Relaxed structures: LaAlO3/LaAl0.75Y0.25O3 on LaAlO3(001)

Each layer is strained to the substrate's lattice, and an alloy is one ordered cell. In a superlattice, the layers' middles were held while the interfaces relaxed.

Bulk LaAl0.75Y0.25O3, strained in its (001) plane, started from a⁻a⁻c⁺ tilts (LaAl0.75Y0.25O3), relaxed in r2SCAN:
{"group": "P-1", "cell": {"a": 5.363, "b": 5.363, "c": 8.085, "alpha": 90.36, "beta": 90.62, "gamma": 90.0}, "sites": [["Al", "1a", 0, 0, 0], ["Al", "1b", 0, 0, 0.5], ["Al", "1e", 0.5, 0.5, 0], ["La", "2i", 0.0067, 0.5049, 0.2349], ["La", "2i", 0.489, 0.0032, 0.7625], ["O", "2i", 0.006, 0.9435, 0.7597], ["O", "2i", 0.1665, 0.2904, 0.5344], ["O", "2i", 0.2449, 0.7466, 0.0261], ["O", "2i", 0.2533, 0.2445, 0.9761], ["O", "2i", 0.2936, 0.8372, 0.4705], ["O", "2i", 0.4982, 0.5476, 0.771], ["Y", "1h", 0.5, 0.5, 0.5]]}

Bulk LaAl0.75Y0.25O3, strained in its (001) plane, started from a⁻a⁻c⁻ tilts (LaAl0.75Y0.25O3), relaxed in r2SCAN:
{"group": "P-1", "cell": {"a": 5.363, "b": 5.363, "c": 8.085, "alpha": 90.35, "beta": 90.62, "gamma": 90.0}, "sites": [["Al", "1a", 0, 0, 0], ["Al", "1b", 0, 0, 0.5], ["Al", "1e", 0.5, 0.5, 0], ["La", "2i", 0.0067, 0.5048, 0.2349], ["La", "2i", 0.4891, 0.0032, 0.7625], ["O", "2i", 0.0059, 0.9435, 0.7597], ["O", "2i", 0.1664, 0.2905, 0.5344], ["O", "2i", 0.2447, 0.7464, 0.026], ["O", "2i", 0.2535, 0.2443, 0.9761], ["O", "2i", 0.2936, 0.8372, 0.4707], ["O", "2i", 0.4983, 0.5476, 0.771], ["Y", "1h", 0.5, 0.5, 0.5]]}

A superlattice of the two layers (21 Al, 24 La, 72 O and 3 Y atoms), relaxed in r2SCAN:
120
Lattice="5.363 0 0 0 5.363 0 -0.138 0.241 46.8507" pbc="T T T"
Al 0.012 0.004 0.023
O 4.054 1.375 0.172
O 3.997 4.06 0.179
O 2.436 2.703 1.855
La 5.336 2.656 1.923
La 2.692 5.357 1.897
O 0.267 0.053 1.951
O 3.77 0.928 3.777
O 4.47 3.826 3.816
Al 5.333 0.047 4.047
Y 2.656 2.729 4.043
O 0.841 1.626 4.268
O 1.531 4.522 4.316
O 5.025 0.038 6.14
La 2.618 0.104 6.184
O 2.897 2.759 6.233
La 5.342 2.808 6.164
O 1.31 1.399 7.873
O 1.262 4.09 7.891
Al 5.313 0.088 8.084
Al 2.631 2.769 8.084
O 4 1.448 8.278
O 3.953 4.14 8.296
O 2.364 2.78 9.936
O 0.241 0.141 10.027
La 2.646 0.072 9.983
La 5.284 2.731 10.004
O 3.732 1.021 11.848
O 4.416 3.917 11.888
Al 5.288 0.131 12.126
Y 2.606 2.813 12.126
O 0.796 1.709 12.365
O 1.481 4.605 12.405
O 4.971 0.122 14.226
La 5.292 2.895 14.249
La 2.567 0.191 14.27
O 2.848 2.846 14.317
O 1.262 1.482 15.952
O 1.207 4.174 15.969
Al 5.258 0.174 16.156
Al 2.584 2.855 16.155
O 3.955 1.539 16.343
O 3.897 4.231 16.362
La 2.589 0.156 18.047
O 2.323 2.862 17.991
O 0.176 0.221 18.09
La 5.241 2.817 18.062
O 3.681 1.094 19.916
O 4.378 3.992 19.955
Al 5.249 0.211 20.159
Y 2.563 2.891 20.165
O 0.747 1.797 20.374
O 1.454 4.697 20.408
O 4.969 0.202 22.234
La 2.537 0.261 22.288
O 2.781 2.917 22.336
La 5.245 2.961 22.267
O 1.23 1.554 24.002
O 1.171 4.24 24.011
Al 5.215 0.249 24.152
Al 2.553 2.929 24.19
O 3.928 1.624 24.326
O 3.846 4.312 24.337
O 0.072 0.248 26.05
La 2.546 0.251 26.057
O 2.338 2.919 26.053
La 5.22 2.932 26.053
O 3.876 1.578 27.796
O 3.893 4.259 27.793
Al 5.228 0.246 27.933
Al 2.542 2.927 27.939
O 1.194 1.596 28.081
O 1.214 4.277 28.076
La 2.541 0.245 29.821
O 5.032 0.241 29.818
O 2.737 2.925 29.819
La 5.228 2.927 29.82
O 1.201 1.584 31.564
O 1.205 4.265 31.564
Al 5.225 0.241 31.701
Al 2.543 2.922 31.701
O 3.882 1.58 31.837
O 3.886 4.261 31.837
O 0.051 0.241 33.594
La 2.548 0.24 33.594
O 2.354 2.923 33.594
La 5.221 2.921 33.594
O 3.882 1.58 35.351
O 3.886 4.261 35.351
Al 5.225 0.241 35.488
Al 2.543 2.922 35.488
O 1.201 1.584 35.625
O 1.205 4.265 35.625
La 2.539 0.242 37.382
O 5.036 0.241 37.382
O 2.733 2.922 37.382
La 5.229 2.923 37.382
O 1.212 1.574 39.136
O 1.194 4.255 39.138
Al 5.226 0.242 39.277
Al 2.542 2.923 39.276
O 3.893 1.591 39.415
O 3.876 4.273 39.416
O 0.058 0.246 41.172
La 2.549 0.241 41.17
O 2.347 2.924 41.171
La 5.22 2.923 41.171
O 3.866 1.568 42.921
O 3.901 4.248 42.917
Al 5.222 0.243 43.069
Al 2.546 2.925 43.064
O 1.187 1.601 43.213
O 1.219 4.282 43.21
La 2.539 0.242 44.956
O 5.012 0.244 44.964
La -0.131 2.924 44.962
O 2.754 2.934 44.962
O 1.242 1.545 46.684
O 1.161 4.233 46.693
Al 2.532 2.928 46.839
